Relaxed structures: I4122 CdAs2(110) on P42/mnm SnO2(101)

2 cells of CdAs2(110) on 2 of SnO2(101), with [001] along [010]; the film is strained by +1.4% and +1.1% in the plane and −0.4% along its normal. The learned potential PET-MAD placed the film on the substrate, for up to three pairs of terminations. DFT then relaxed up to 6 Å on each side of the interface, with the rest of the substrate held and the rest of the film rigid, and the same atoms of each slab alone.

The interface (32 As, 16 Cd, 56 O and 28 Sn atoms), relaxed in r2SCAN+rVV10:
132
Lattice="4.7519 0 0 0 11.4633 0 0 0 56" pbc="T T F"
O 0.876 0.989 7.441
O 1.494 3.851 7.439
O 0.876 6.72 7.441
O 1.494 9.583 7.439
Sn 2.195 2.227 8.313
Sn 0.182 5.092 8.313
Sn 2.195 7.959 8.313
Sn 0.182 10.824 8.313
O 3.286 0.513 9.011
O 3.84 3.379 9.014
O 3.286 6.245 9.011
O 3.84 9.11 9.014
O 1.455 2.027 10.194
O 0.92 4.892 10.195
O 1.455 7.759 10.194
O 0.92 10.623 10.195
Sn 2.407 0.357 10.92
Sn 4.72 3.222 10.921
Sn 2.407 6.088 10.92
Sn 4.72 8.953 10.921
O 3.825 1.568 11.741
O 3.3 4.433 11.739
O 3.825 7.3 11.741
O 3.3 10.165 11.739
O 1.452 0.232 12.768
O 0.923 3.098 12.768
O 1.452 5.964 12.768
O 0.923 8.829 12.768
Sn 0 1.436 13.58
Sn 2.376 4.302 13.58
Sn 0 7.168 13.58
Sn 2.376 10.034 13.58
O 3.3 2.64 14.392
O 3.828 5.506 14.392
O 3.3 8.372 14.392
O 3.828 11.238 14.392
O 0.923 1.306 15.425
O 1.452 4.172 15.425
O 0.923 7.037 15.425
O 1.452 9.903 15.425
Sn 2.376 2.51 16.238
Sn 0 5.376 16.238
Sn 2.376 8.242 16.238
Sn 0 11.107 16.238
O 3.3 0.848 17.05
O 3.828 3.714 17.05
O 3.3 6.58 17.05
O 3.828 9.446 17.05
O 1.452 2.38 18.082
O 0.923 5.246 18.082
O 1.452 8.111 18.082
O 0.923 10.977 18.082
Sn 2.376 0.718 18.895
Sn 0 3.584 18.895
Sn 2.376 6.45 18.895
Sn 0 9.316 18.895
O 3.828 1.922 19.707
O 3.3 4.788 19.707
O 3.828 7.654 19.707
O 3.3 10.52 19.707
O 1.458 0.591 20.742
O 0.928 3.446 20.742
O 1.456 6.319 20.747
O 0.917 9.196 20.742
Sn 2.356 4.647 21.547
Sn 0.023 7.532 21.542
Sn 0.03 1.783 21.555
Sn 2.354 10.394 21.552
O 3.818 0.133 22.325
O 3.344 3.01 22.343
O 3.826 5.856 22.303
O 3.29 8.716 22.305
O 0.919 1.632 23.471
O 1.46 4.47 23.46
O 0.9 7.395 23.459
O 1.465 10.26 23.463
Sn 4.655 5.659 24.13
Sn 2.535 2.743 24.181
Sn 2.51 8.56 24.172
Sn 4.597 11.381 24.197
O 3.227 6.873 25.016
O 3.866 9.742 25.045
O 3.335 1.191 25.099
O 3.73 4.142 25.127
Cd 2.732 5.478 26.691
As 2.111 0.87 28.044
As 3.374 10.258 28.109
As 0.902 4.507 28.25
As 4.579 6.688 28.242
Cd 3.869 2.573 29.135
Cd 1.618 8.534 29.21
As 0.987 0.925 30.232
As 2.22 4.481 30.318
As 3.339 6.667 30.348
As 4.518 10.255 30.27
Cd 0.403 5.556 32.02
Cd 2.751 11.343 32.011
As 4.555 0.912 33.773
As 3.359 4.513 33.773
As 2.179 6.644 33.773
As 0.983 10.244 33.773
Cd 1.583 2.711 34.85
Cd 3.959 8.443 34.85
As 3.366 0.909 35.902
As 4.557 4.52 35.899
As 0.99 6.641 35.902
As 2.181 10.252 35.899
Cd 2.77 5.572 37.655
Cd 0.394 11.304 37.655
As 2.179 0.912 39.405
As 0.983 4.513 39.406
As 4.555 6.644 39.405
As 3.359 10.244 39.406
Cd 3.959 2.711 40.482
Cd 1.583 8.443 40.482
As 0.99 0.909 41.534
As 2.181 4.52 41.531
As 3.366 6.641 41.534
As 4.557 10.252 41.531
Cd 0.394 5.572 43.288
Cd 2.77 11.304 43.288
As 4.573 0.915 45.022
As 0.966 10.217 45.009
As 3.391 4.511 45.058
As 2.154 6.62 45.055
Cd 1.475 2.887 46.035
Cd 4.072 8.239 46.03
As 3.259 0.967 47.087
As 2.294 10.173 47.066
As 4.52 4.544 47.214
As 1.029 6.59 47.215
Cd 0.364 11.213 48.481

The strained slab of I4122 CdAs2(110) alone (32 As and 16 Cd atoms), relaxed in r2SCAN+rVV10:
48
Lattice="4.7519 0 0 0 11.4633 0 0 0 35.84" pbc="T T F"
Cd 2.774 5.576 7.343
As 2.091 0.853 8.328
As 3.457 10.303 8.328
As 0.829 4.413 8.517
As 4.72 6.74 8.516
Cd 3.803 2.423 9.576
Cd 1.744 8.733 9.574
As 1.029 0.902 10.542
As 4.519 10.253 10.543
As 2.21 4.476 10.567
As 3.341 6.684 10.568
Cd 0.399 5.58 12.294
Cd 2.774 11.31 12.303
As 4.561 0.915 14.04
As 3.365 4.515 14.041
As 2.185 6.647 14.04
As 0.989 10.247 14.041
Cd 1.589 2.714 15.117
Cd 3.965 8.445 15.117
As 3.372 0.912 16.169
As 4.563 4.523 16.166
As 0.995 6.644 16.169
As 2.187 10.255 16.166
Cd 2.776 5.575 17.923
Cd 0.4 11.307 17.923
As 2.185 0.915 19.672
As 0.989 4.515 19.673
As 4.561 6.647 19.672
As 3.365 10.247 19.673
Cd 3.965 2.714 20.75
Cd 1.589 8.445 20.75
As 0.995 0.912 21.802
As 2.187 4.523 21.798
As 3.372 6.644 21.802
As 4.563 10.255 21.798
Cd 0.4 5.575 23.555
Cd 2.776 11.307 23.555
As 4.578 0.917 25.289
As 3.396 4.514 25.325
As 2.159 6.623 25.322
As 0.971 10.219 25.276
Cd 1.481 2.89 26.302
Cd 4.077 8.241 26.297
As 2.3 10.175 27.333
As 3.264 0.97 27.354
As 4.526 4.546 27.481
As 1.035 6.592 27.482
Cd 0.37 11.216 28.748
